Relaxed structures from a DFT study of interstitial O in HfZrO4 (Pc)

They can include metastable forms and reference structures, such as a clean host or a free molecule. Learned potentials proposed many of the starting structures, and made any amorphous part.

A periodic cell (Hf24O97Zr24), relaxed in HSE06:
145
Lattice="-5.2703 -10.0914 5.0721 -5.2277 5.0457 -10.1443 5.2845 -5.0457 -10.1443" pbc="T T T"
Zr -0.162 -1.074 -17.653
O -1.34 -4.838 -16.493
O -1.373 0.216 -16.467
O -0.661 -2.118 -15.791
Hf -2.399 -6.205 -15.227
Hf 0.242 -3.862 -15.203
Hf -2.423 -1.183 -15.193
O -3.787 -5.229 -13.954
O -1.164 -4.855 -13.958
O -3.813 -0.189 -13.973
O -1.164 0.185 -13.943
O -4.526 -7.893 -13.38
O -1.884 -7.218 -13.429
O -4.525 -2.893 -13.412
O -1.928 -2.152 -13.356
O 0.709 -2.901 -13.342
Zr -2.729 -8.885 -12.653
Zr -5.379 -6.217 -12.672
Zr -0.121 -6.222 -12.681
Zr -2.748 -3.868 -12.671
Zr 2.509 -3.873 -12.681
Zr -0.129 -1.187 -12.664
Zr -2.741 1.174 -12.719
O -3.99 -0.254 -11.463
O -3.991 -10.275 -11.362
O -1.373 -9.915 -11.391
O -4 -5.227 -11.401
O 1.263 -5.247 -11.406
O -1.367 -4.862 -11.412
O 3.879 -4.868 -11.4
O -1.38 0.188 -11.395
O -3.338 2.181 -11.005
O -5.937 -7.222 -10.853
O -0.7 -7.237 -10.872
O -5.943 -2.188 -10.874
O -3.316 -7.895 -10.839
O -3.304 -2.871 -10.845
O 1.951 -2.872 -10.847
O -0.688 -2.178 -10.837
Hf -5.093 1.084 -10.329
Hf 0.207 -3.881 -10.159
Hf -2.412 -11.275 -10.101
Hf -5.043 -8.892 -10.108
Hf 0.198 -8.919 -10.143
Hf -2.425 -6.207 -10.131
Hf 2.839 -6.226 -10.142
Hf -5.05 -3.864 -10.137
Hf -2.427 -1.172 -10.137
O -3.803 -10.273 -8.852
O -1.17 -9.918 -8.867
O -3.811 -5.215 -8.866
O 1.436 -5.237 -8.891
O -1.183 -4.855 -8.885
O -6.428 -4.849 -8.858
O 4.052 -4.833 -8.886
O -3.798 -0.043 -8.91
O -6.411 0.218 -8.921
O -1.153 0.167 -8.86
O -4.633 2.57 -8.933
O -7.15 -7.228 -8.363
O -4.524 -2.821 -8.353
O -1.899 -12.249 -8.273
O -4.536 -7.912 -8.312
O 0.714 -7.922 -8.329
O -1.91 -7.221 -8.332
O 3.334 -7.185 -8.279
O 0.712 -2.885 -8.346
O -7.158 -2.155 -8.335
O -1.926 -2.148 -8.314
Zr -0.125 -11.273 -7.588
Zr -2.762 -8.91 -7.59
Zr 2.493 -8.895 -7.613
Zr -5.415 -6.226 -7.583
Zr -0.14 -6.226 -7.61
Zr -8.012 -3.853 -7.586
Zr -2.773 -3.851 -7.599
Zr 2.472 -3.855 -7.622
Zr -0.111 -1.205 -7.601
Zr -5.382 -1.14 -7.618
O -4.529 2.113 -7.596
Zr -2.645 1.125 -7.521
O 1.235 -5.229 -6.35
O -1.405 -4.872 -6.351
O -4.018 -10.281 -6.322
O 1.252 -10.268 -6.337
O -1.385 -9.899 -6.326
O -9.301 -5.236 -6.308
O -4.044 -5.228 -6.33
O -6.686 -4.882 -6.31
O -3.974 -0.233 -6.329
O -1.339 0.153 -6.303
O -0.689 -12.26 -5.767
O -3.343 -7.902 -5.791
O 1.933 -7.908 -5.784
O -5.989 -7.238 -5.768
O -0.701 -7.23 -5.785
O -3.337 -2.886 -5.776
O -8.591 -2.839 -5.8
O 1.918 -2.848 -5.813
O -5.96 -2.188 -5.818
O -0.714 -2.21 -5.814
O -3.222 2.084 -5.574
Hf 0.197 -13.948 -5.05
Hf -2.437 -11.27 -5.069
Hf -5.072 -8.917 -5.071
Hf 0.189 -8.924 -5.076
Hf -2.452 -6.215 -5.08
Hf -5.096 -3.879 -5.064
Hf 0.182 -3.88 -5.087
Hf -2.445 -1.203 -5.063
Hf -7.765 -6.261 -5.044
O -3.815 -10.277 -3.801
O -1.194 -9.905 -3.804
O -3.825 -5.231 -3.806
O -9.048 -5.126 -3.777
O -6.447 -4.891 -3.793
O -1.204 -4.873 -3.829
O -3.834 -0.204 -3.797
O -1.19 0.175 -3.798
O -4.567 -7.924 -3.255
O -1.936 -7.234 -3.279
O -4.564 -2.88 -3.258
O 0.703 -2.875 -3.308
O -1.933 -2.188 -3.294
O -1.933 -12.251 -3.248
O -7.234 -7.242 -3.238
Zr -0.17 -6.266 -2.581
Zr -2.782 -8.921 -2.533
Zr -5.411 -6.229 -2.527
Zr -2.796 -3.856 -2.544
Zr -0.152 -1.193 -2.536
O -4.024 -10.281 -1.253
O -1.404 -9.897 -1.252
O -4.042 -5.238 -1.263
O -1.426 -4.907 -1.311
O -0.793 -2.258 -0.848
O -3.342 -7.908 -0.719
O -5.968 -7.249 -0.722
O -3.357 -2.868 -0.711
Hf -2.448 -11.267 0.001
Hf -5.063 -8.922 0.022
Hf -2.463 -6.234 0.001
O -3.818 -10.265 1.28
O -3.825 -5.223 1.263
O -4.556 -7.911 1.812

A periodic cell (Hf24O97Zr24, charge -2), relaxed in HSE06:
145
Lattice="-5.2703 -10.0914 5.0721 -5.2277 5.0457 -10.1443 5.2845 -5.0457 -10.1443" pbc="T T T"
Zr -0.112 -1.168 -17.704
O -1.38 -4.867 -16.468
O -1.422 0.195 -16.45
O -0.701 -2.21 -15.94
Hf -2.412 -6.239 -15.202
Hf 0.204 -3.878 -15.225
Hf -2.413 -1.17 -15.165
O -3.787 -5.195 -13.974
O -3.768 -0.124 -13.951
O -1.061 -0.039 -13.954
O -1.162 -4.867 -13.938
O -4.486 -7.883 -13.465
O -1.916 -7.214 -13.36
O 0.735 -2.884 -13.426
O -4.528 -2.848 -13.42
O -1.907 -2.222 -13.373
Zr -5.371 -6.196 -12.762
Zr -0.135 -6.235 -12.674
Zr -2.757 -3.866 -12.66
Zr 2.5 -3.87 -12.689
Zr -2.796 -8.926 -12.643
Zr -0.081 -1.213 -12.649
Zr -2.707 1.382 -12.583
O -4.052 -10.252 -11.379
O -1.395 -9.895 -11.386
O -4.019 -5.224 -11.424
O 1.241 -5.237 -11.408
O -1.385 -4.859 -11.396
O 3.851 -4.863 -11.403
O -3.993 -0.165 -11.403
O -1.332 0.267 -11.397
O -5.939 -7.233 -11.137
O 1.908 -2.844 -10.911
O -0.715 -2.175 -10.851
O -3.367 -7.896 -10.796
O -0.69 -7.236 -10.848
O -3.331 -2.849 -10.842
O -5.927 -2.184 -10.849
O -3.299 2.044 -10.536
Hf 0.191 -3.874 -10.155
Hf -2.432 -1.137 -10.151
Hf -2.455 -11.244 -10.133
Hf 0.202 -8.925 -10.143
Hf -2.442 -6.228 -10.138
Hf 2.84 -6.228 -10.139
Hf -5.055 -3.892 -10.128
Hf -5.077 1.158 -10.086
Hf -5.211 -8.793 -10.016
O -6.905 -7.78 -9.06
O -3.767 -10.233 -8.854
O -1.157 -9.915 -8.877
O -3.799 -5.218 -8.901
O 1.452 -5.222 -8.889
O -6.453 -4.972 -8.89
O -1.172 -4.865 -8.874
O 4.08 -4.867 -8.868
O -3.838 -0.234 -8.85
O -1.183 0.17 -8.865
O -6.452 0.141 -8.845
O 3.338 -7.229 -8.351
O 0.704 -2.864 -8.395
O -1.917 -12.261 -8.326
O 0.714 -7.918 -8.332
O -1.91 -7.211 -8.324
O -4.565 -2.909 -8.303
O -7.157 -2.234 -8.322
O -1.928 -2.179 -8.331
O -4.54 -7.911 -8.174
O -4.607 2.129 -8.224
Zr -0.121 -11.292 -7.621
Zr -2.744 -8.906 -7.591
Zr 2.492 -8.908 -7.595
Zr -0.133 -6.22 -7.606
Zr -8.023 -3.948 -7.604
Zr -2.775 -3.882 -7.613
Zr 2.49 -3.849 -7.625
Zr -5.399 -1.213 -7.573
Zr -0.139 -1.205 -7.591
Zr -2.791 1.188 -7.608
Zr -5.508 -6.26 -7.479
O -7.497 -6.723 -7.119
O -3.995 -10.281 -6.322
O 1.232 -10.275 -6.342
O -1.365 -9.905 -6.35
O -4.006 -5.252 -6.343
O -9.338 -5.169 -6.324
O 1.223 -5.224 -6.338
O -1.387 -4.848 -6.326
O -6.56 -4.659 -6.27
O -4.021 -0.187 -6.323
O -1.406 0.189 -6.332
O 1.816 -2.784 -5.96
O -0.711 -12.28 -5.823
O 1.921 -7.898 -5.8
O -0.696 -7.215 -5.796
O -3.334 -2.861 -5.791
O -8.588 -2.84 -5.815
O -0.722 -2.183 -5.777
O -3.333 2.185 -5.765
O -3.262 -7.949 -5.713
O -5.915 -2.118 -5.703
O -5.768 -7.109 -5.47
Hf 0.181 -13.945 -5.061
Hf -2.446 -11.258 -5.108
Hf 0.196 -8.9 -5.093
Hf -7.666 -6.233 -5.092
Hf -2.439 -6.216 -5.063
Hf 0.211 -3.876 -5.067
Hf -2.446 -1.174 -5.074
Hf -5.034 -8.923 -5.02
Hf -5.055 -3.869 -5.048
O -3.815 -10.278 -3.807
O -1.21 -9.877 -3.84
O -9.091 -5.237 -3.802
O -3.815 -5.22 -3.801
O -6.47 -4.843 -3.77
O -1.179 -4.848 -3.796
O -3.824 -0.193 -3.803
O -1.198 0.191 -3.81
O -1.922 -12.277 -3.363
O 0.74 -2.835 -3.251
O -1.917 -2.173 -3.252
O -4.552 -7.951 -3.165
O -7.208 -7.198 -3.165
O -1.921 -7.187 -3.237
O -4.543 -2.874 -3.219
Zr -2.774 -8.891 -2.537
Zr -5.437 -6.232 -2.535
Zr -0.119 -6.201 -2.523
Zr -2.773 -3.868 -2.516
Zr -0.152 -1.155 -2.54
O -4.044 -10.253 -1.292
O -1.398 -9.887 -1.28
O -4.039 -5.236 -1.26
O -1.408 -4.868 -1.242
O -3.326 -7.916 -0.695
O -5.965 -7.21 -0.684
O -3.334 -2.866 -0.705
O -0.692 -2.191 -0.723
Hf -2.422 -11.304 -0.084
Hf -5.079 -8.913 -0.016
Hf -2.444 -6.245 0.019
O -3.839 -10.314 1.22
O -3.826 -5.233 1.267
O -4.557 -7.943 1.802

A periodic cell (Hf24O97Zr24), relaxed in DD-r2SCAN (20.5% exact exchange):
145
Lattice="-5.2573 -10.0683 5.0593 -5.2122 5.0342 -10.1186 5.2723 -5.0342 -10.1186" pbc="T T T"
Zr -0.152 -1.072 -17.61
O -1.327 -4.822 -16.449
O -1.357 0.223 -16.426
O -0.65 -2.102 -15.73
Hf -2.392 -6.187 -15.188
Hf 0.241 -3.852 -15.165
Hf -2.416 -1.174 -15.155
O -3.784 -5.223 -13.922
O -1.167 -4.834 -13.926
O -3.811 -0.194 -13.941
O -1.168 0.195 -13.912
O -1.885 -7.188 -13.384
O -4.521 -2.897 -13.365
O -4.521 -7.887 -13.334
O 0.699 -2.905 -13.295
O -1.931 -2.132 -13.31
Zr 2.504 -3.862 -12.651
Zr -2.733 1.173 -12.687
Zr -2.72 -8.866 -12.622
Zr -5.362 -6.199 -12.641
Zr -0.118 -6.204 -12.648
Zr -2.738 -3.858 -12.639
Zr -0.127 -1.181 -12.635
O -1.36 -9.885 -11.362
O -3.98 -5.217 -11.372
O 1.27 -5.237 -11.377
O -1.354 -4.845 -11.382
O 3.879 -4.849 -11.371
O -3.971 -0.254 -11.433
O -1.368 0.194 -11.367
O -3.968 -10.256 -11.334
O -3.326 2.177 -10.965
O -3.302 -7.881 -10.799
O -5.916 -7.199 -10.812
O -0.693 -7.214 -10.829
O -3.291 -2.867 -10.803
O 1.951 -2.868 -10.805
O -5.922 -2.176 -10.833
O -0.681 -2.166 -10.796
Hf -5.078 1.083 -10.304
Hf -2.405 -11.245 -10.075
Hf -5.03 -8.873 -10.084
Hf 0.198 -8.899 -10.117
Hf -2.418 -6.189 -10.106
Hf 2.833 -6.208 -10.117
Hf -5.037 -3.855 -10.111
Hf 0.208 -3.871 -10.134
Hf -2.419 -1.165 -10.112
O 1.426 -5.23 -8.871
O -1.187 -4.834 -8.865
O 4.038 -4.817 -8.866
O -3.797 -0.05 -8.889
O -6.402 0.229 -8.901
O -4.618 2.542 -8.893
O -3.801 -10.255 -8.833
O -1.175 -9.885 -8.848
O -3.809 -5.21 -8.846
O -6.419 -4.829 -8.839
O -1.159 0.177 -8.843
O -4.533 -7.904 -8.28
O 0.707 -7.912 -8.297
O -7.139 -7.198 -8.33
O -1.912 -7.19 -8.3
O 0.702 -2.888 -8.312
O -4.52 -2.825 -8.32
O -7.146 -2.136 -8.303
O -1.929 -2.129 -8.282
O -1.902 -12.206 -8.239
O 3.323 -7.157 -8.247
Zr -0.122 -11.243 -7.569
Zr -2.753 -8.889 -7.572
Zr 2.49 -8.874 -7.595
Zr -5.398 -6.209 -7.565
Zr -0.137 -6.208 -7.591
Zr -7.989 -3.843 -7.567
Zr -2.765 -3.842 -7.581
Zr 2.468 -3.846 -7.602
Zr -0.111 -1.197 -7.583
Zr -5.366 -1.133 -7.6
O -4.545 2.08 -7.554
Zr -2.643 1.126 -7.503
O -3.999 -10.26 -6.307
O 1.258 -10.245 -6.321
O -1.373 -9.869 -6.31
O -9.267 -5.225 -6.291
O -4.025 -5.217 -6.314
O 1.241 -5.219 -6.333
O -6.659 -4.866 -6.293
O -1.392 -4.855 -6.334
O -3.955 -0.235 -6.311
O -1.329 0.161 -6.29
O -3.33 -7.886 -5.764
O 1.933 -7.892 -5.756
O -0.694 -7.206 -5.756
O -8.565 -2.835 -5.771
O 1.917 -2.845 -5.783
O -5.941 -2.177 -5.79
O -0.708 -2.197 -5.786
O -0.682 -12.225 -5.738
O -5.97 -7.214 -5.738
O -3.323 -2.883 -5.747
O -3.209 2.078 -5.544
Hf -2.431 -11.24 -5.057
Hf -5.059 -8.898 -5.059
Hf 0.189 -8.903 -5.063
Hf -2.446 -6.196 -5.068
Hf -5.082 -3.87 -5.052
Hf 0.18 -3.871 -5.075
Hf -2.439 -1.195 -5.051
Hf 0.195 -13.916 -5.039
Hf -7.743 -6.241 -5.031
O -3.814 -10.259 -3.795
O -1.199 -9.874 -3.798
O -3.824 -5.225 -3.799
O -9.034 -5.124 -3.769
O -6.439 -4.87 -3.787
O -1.21 -4.851 -3.822
O -3.832 -0.208 -3.792
O -1.195 0.184 -3.792
O -1.94 -7.205 -3.261
O 0.691 -2.879 -3.287
O -1.937 -2.168 -3.274
O -1.936 -12.211 -3.23
O -4.564 -7.915 -3.236
O -7.227 -7.209 -3.212
O -4.561 -2.883 -3.239
Zr -0.17 -6.248 -2.576
Zr -2.774 -8.9 -2.528
Zr -5.397 -6.211 -2.52
Zr -2.788 -3.847 -2.539
Zr -0.151 -1.186 -2.531
O -4.007 -10.259 -1.25
O -4.025 -5.227 -1.26
O -1.417 -4.892 -1.309
O -1.393 -9.869 -1.249
O -0.788 -2.246 -0.833
O -3.33 -7.892 -0.704
O -5.948 -7.224 -0.704
O -3.344 -2.864 -0.695
Hf -2.443 -11.236 0.001
Hf -5.052 -8.901 0.021
Hf -2.459 -6.215 0
O -3.817 -10.247 1.274
O -3.825 -5.217 1.257
O -4.553 -7.902 1.819

A periodic cell (Hf24O97Zr24, charge -2), relaxed in DD-r2SCAN (20.5% exact exchange):
145
Lattice="-5.2573 -10.0683 5.0593 -5.2122 5.0342 -10.1186 5.2723 -5.0342 -10.1186" pbc="T T T"
Zr -0.107 -1.166 -17.66
O -1.364 -4.853 -16.429
O -1.406 0.199 -16.403
O -0.691 -2.199 -15.884
Hf -2.402 -6.223 -15.166
Hf 0.208 -3.872 -15.188
Hf -2.405 -1.167 -15.129
O -3.78 -5.189 -13.945
O -1.163 -4.848 -13.908
O -3.764 -0.133 -13.922
O -1.076 -0.021 -13.907
O -4.477 -7.876 -13.426
O -4.521 -2.854 -13.376
O 0.728 -2.889 -13.382
O -1.916 -7.186 -13.316
O -1.906 -2.205 -13.329
Zr -5.353 -6.181 -12.736
Zr 2.498 -3.863 -12.659
Zr -2.784 -8.908 -12.614
Zr -0.131 -6.219 -12.644
Zr -2.745 -3.861 -12.631
Zr -0.079 -1.208 -12.619
Zr -2.684 1.37 -12.56
O -4.03 -10.233 -11.352
O -1.378 -9.868 -11.36
O -3.997 -5.218 -11.397
O 1.249 -5.231 -11.38
O -1.369 -4.846 -11.369
O 3.853 -4.85 -11.375
O -3.967 -0.169 -11.378
O -1.315 0.269 -11.363
O -5.917 -7.217 -11.111
O 1.909 -2.842 -10.872
O -3.355 -7.884 -10.752
O -0.683 -7.216 -10.808
O -3.314 -2.85 -10.8
O -5.904 -2.176 -10.809
O -0.706 -2.167 -10.812
O -3.276 2.029 -10.486
Hf -2.447 -11.216 -10.111
Hf 0.203 -8.908 -10.12
Hf -2.435 -6.213 -10.114
Hf 2.836 -6.211 -10.115
Hf -5.04 -3.886 -10.104
Hf 0.193 -3.868 -10.132
Hf -2.422 -1.135 -10.125
Hf -5.058 1.151 -10.063
Hf -5.198 -8.773 -9.991
O -6.878 -7.746 -9.04
O -1.161 -9.885 -8.859
O -3.801 -5.221 -8.879
O 1.443 -5.218 -8.871
O -6.443 -4.955 -8.873
O -1.177 -4.848 -8.857
O -3.768 -10.218 -8.837
O 4.064 -4.849 -8.848
O -3.834 -0.245 -8.833
O -6.44 0.149 -8.829
O -1.185 0.177 -8.845
O 0.697 -2.87 -8.366
O -1.918 -12.222 -8.296
O 0.706 -7.912 -8.301
O -1.912 -7.183 -8.291
O 3.324 -7.199 -8.318
O -4.559 -2.916 -8.273
O -7.144 -2.217 -8.292
O -1.927 -2.164 -8.299
O -4.603 2.11 -8.191
O -4.534 -7.908 -8.137
Zr -0.118 -11.266 -7.605
Zr -2.735 -8.889 -7.575
Zr 2.489 -8.89 -7.579
Zr -0.129 -6.205 -7.589
Zr -7.998 -3.94 -7.587
Zr -2.766 -3.877 -7.596
Zr 2.488 -3.841 -7.608
Zr -5.382 -1.209 -7.556
Zr -0.134 -1.201 -7.574
Zr -2.78 1.183 -7.594
Zr -5.489 -6.243 -7.465
O -7.477 -6.714 -7.095
O -3.975 -10.26 -6.308
O 1.24 -10.256 -6.328
O -1.351 -9.879 -6.336
O -9.304 -5.162 -6.307
O -3.984 -5.245 -6.327
O 1.231 -5.216 -6.324
O -1.372 -4.832 -6.312
O -6.533 -4.648 -6.261
O -3.999 -0.191 -6.309
O -1.391 0.193 -6.317
O 1.814 -2.779 -5.939
O -0.704 -12.248 -5.799
O 1.921 -7.884 -5.774
O -0.687 -7.193 -5.768
O -3.319 -2.859 -5.765
O -8.559 -2.838 -5.79
O -3.246 -7.937 -5.682
O -0.714 -2.173 -5.749
O -5.894 -2.11 -5.675
O -3.318 2.175 -5.739
O -5.747 -7.085 -5.439
Hf 0.181 -13.917 -5.051
Hf -2.438 -11.23 -5.098
Hf 0.197 -8.882 -5.083
Hf -7.648 -6.219 -5.077
Hf -2.43 -6.199 -5.052
Hf 0.212 -3.868 -5.057
Hf -2.437 -1.169 -5.063
Hf -5.019 -8.902 -5.009
Hf -5.04 -3.861 -5.036
O -3.812 -10.262 -3.802
O -1.213 -9.847 -3.837
O -9.075 -5.234 -3.796
O -3.811 -5.215 -3.795
O -6.461 -4.823 -3.767
O -1.182 -4.829 -3.792
O -3.82 -0.201 -3.798
O -1.199 0.196 -3.804
O -1.923 -12.238 -3.349
O -1.922 -7.158 -3.218
O -4.537 -2.879 -3.2
O 0.737 -2.841 -3.235
O -1.917 -2.158 -3.234
O -4.548 -7.945 -3.145
O -7.197 -7.167 -3.141
Zr -2.764 -8.871 -2.534
Zr -5.419 -6.215 -2.533
Zr -0.115 -6.185 -2.52
Zr -2.762 -3.861 -2.512
Zr -0.146 -1.154 -2.537
O -4.023 -10.232 -1.291
O -1.383 -9.86 -1.281
O -4.018 -5.229 -1.258
O -1.392 -4.853 -1.242
O -3.31 -7.904 -0.681
O -5.943 -7.188 -0.668
O -3.32 -2.865 -0.69
O -0.683 -2.184 -0.708
Hf -2.415 -11.272 -0.092
Hf -5.065 -8.894 -0.019
Hf -2.437 -6.228 0.015
O -3.833 -10.301 1.213
O -3.823 -5.229 1.259
O -4.552 -7.937 1.806

A periodic cell (Hf24O97Zr24), relaxed in r2SCAN:
145
Lattice="-5.2808 -10.1022 5.078 -5.2348 5.0511 -10.1561 5.2962 -5.0511 -10.1561" pbc="T T T"
Zr -0.153 -1.072 -17.675
O -1.335 -4.837 -16.507
O -1.366 0.225 -16.483
O -0.655 -2.114 -15.786
Hf -2.4 -6.207 -15.248
Hf 0.244 -3.866 -15.223
Hf -2.425 -1.178 -15.214
O -3.796 -5.244 -13.973
O -1.168 -4.848 -13.977
O -3.823 -0.198 -13.993
O -1.167 0.198 -13.963
O -4.544 -7.915 -13.383
O -1.897 -7.21 -13.435
O -4.544 -2.909 -13.415
O -1.943 -2.138 -13.36
O 0.7 -2.917 -13.344
Zr -2.728 -8.894 -12.67
Zr -5.384 -6.22 -12.69
Zr -0.117 -6.225 -12.698
Zr -2.749 -3.871 -12.689
Zr 2.517 -3.876 -12.7
Zr -0.126 -1.185 -12.684
Zr -2.743 1.175 -12.738
O -3.989 -0.259 -11.473
O -3.988 -10.291 -11.37
O -1.368 -9.919 -11.4
O 1.273 -5.255 -11.416
O -4 -5.236 -11.41
O -1.362 -4.861 -11.421
O 3.893 -4.866 -11.411
O -1.376 0.195 -11.406
O -3.339 2.185 -11.007
O -0.696 -7.241 -10.868
O -5.948 -2.187 -10.871
O -3.316 -7.904 -10.835
O -5.942 -7.226 -10.85
O -3.305 -2.875 -10.84
O 1.959 -2.875 -10.843
O -0.685 -2.176 -10.834
Hf -5.099 1.083 -10.344
Hf 0.201 -8.929 -10.157
Hf 2.847 -6.229 -10.157
Hf -5.057 -3.868 -10.151
Hf 0.21 -3.885 -10.174
Hf -2.428 -1.169 -10.152
Hf -2.413 -11.282 -10.114
Hf -5.05 -8.902 -10.122
Hf -2.427 -6.209 -10.145
O -3.812 -10.292 -8.864
O -1.174 -9.916 -8.88
O 1.437 -5.25 -8.904
O -3.821 -5.23 -8.878
O -6.442 -4.841 -8.87
O -1.188 -4.848 -8.898
O 4.059 -4.829 -8.9
O -3.81 -0.05 -8.923
O -6.424 0.233 -8.933
O -1.158 0.179 -8.876
O -4.643 2.558 -8.94
O -7.174 -7.22 -8.363
O -4.544 -2.836 -8.351
O -1.913 -12.245 -8.269
O -4.556 -7.933 -8.311
O 0.706 -7.941 -8.328
O -1.923 -7.213 -8.331
O 3.334 -7.179 -8.279
O 0.701 -2.9 -8.344
O -7.181 -2.14 -8.334
O -1.942 -2.133 -8.313
Zr -0.121 -11.281 -7.599
Zr -2.764 -8.919 -7.602
Zr 2.502 -8.904 -7.626
Zr -5.422 -6.23 -7.595
Zr -0.137 -6.229 -7.622
Zr -8.023 -3.855 -7.597
Zr -2.776 -3.855 -7.611
Zr 2.48 -3.859 -7.634
Zr -0.11 -1.201 -7.614
Zr -5.387 -1.136 -7.631
O -4.555 2.095 -7.572
Zr -2.65 1.13 -7.535
O 1.244 -5.236 -6.355
O -1.402 -4.871 -6.355
O -4.02 -10.295 -6.327
O 1.261 -10.28 -6.341
O -1.382 -9.902 -6.33
O -9.312 -5.243 -6.311
O -4.046 -5.235 -6.333
O -6.694 -4.883 -6.312
O -3.975 -0.237 -6.331
O -1.337 0.162 -6.31
O -0.686 -12.269 -5.757
O -3.345 -7.91 -5.783
O 1.941 -7.915 -5.775
O -5.997 -7.242 -5.758
O -0.698 -7.233 -5.775
O -3.339 -2.89 -5.765
O 1.925 -2.851 -5.803
O -8.604 -2.841 -5.791
O -5.967 -2.187 -5.81
O -0.712 -2.208 -5.806
O -3.226 2.088 -5.561
Hf 0.197 -13.963 -5.059
Hf -2.44 -11.278 -5.078
Hf -5.08 -8.927 -5.08
Hf 0.191 -8.933 -5.085
Hf -7.779 -6.265 -5.052
Hf -2.456 -6.217 -5.089
Hf -5.105 -3.883 -5.072
Hf 0.183 -3.884 -5.097
Hf -2.448 -1.2 -5.072
O -3.825 -10.296 -3.808
O -1.199 -9.904 -3.811
O -3.836 -5.246 -3.812
O -9.068 -5.141 -3.782
O -6.462 -4.884 -3.799
O -1.211 -4.864 -3.836
O -3.845 -0.212 -3.806
O -1.195 0.187 -3.806
O -1.952 -7.227 -3.274
O -4.585 -2.895 -3.251
O 0.691 -2.89 -3.302
O -1.949 -2.173 -3.286
O -1.948 -12.249 -3.242
O -4.587 -7.944 -3.249
O -7.259 -7.232 -3.228
Zr -0.17 -6.269 -2.589
Zr -2.799 -3.859 -2.551
Zr -2.785 -8.93 -2.54
Zr -5.419 -6.232 -2.532
Zr -0.149 -1.19 -2.543
O -4.028 -10.294 -1.251
O -4.045 -5.245 -1.261
O -1.427 -4.909 -1.311
O -1.403 -9.901 -1.25
O -0.79 -2.257 -0.835
O -3.346 -7.916 -0.705
O -5.976 -7.253 -0.705
O -3.359 -2.871 -0.696
Hf -2.452 -11.275 -0.001
Hf -5.073 -8.931 0.019
Hf -2.468 -6.238 -0.002
O -3.828 -10.284 1.28
O -3.837 -5.237 1.262
O -4.577 -7.931 1.825
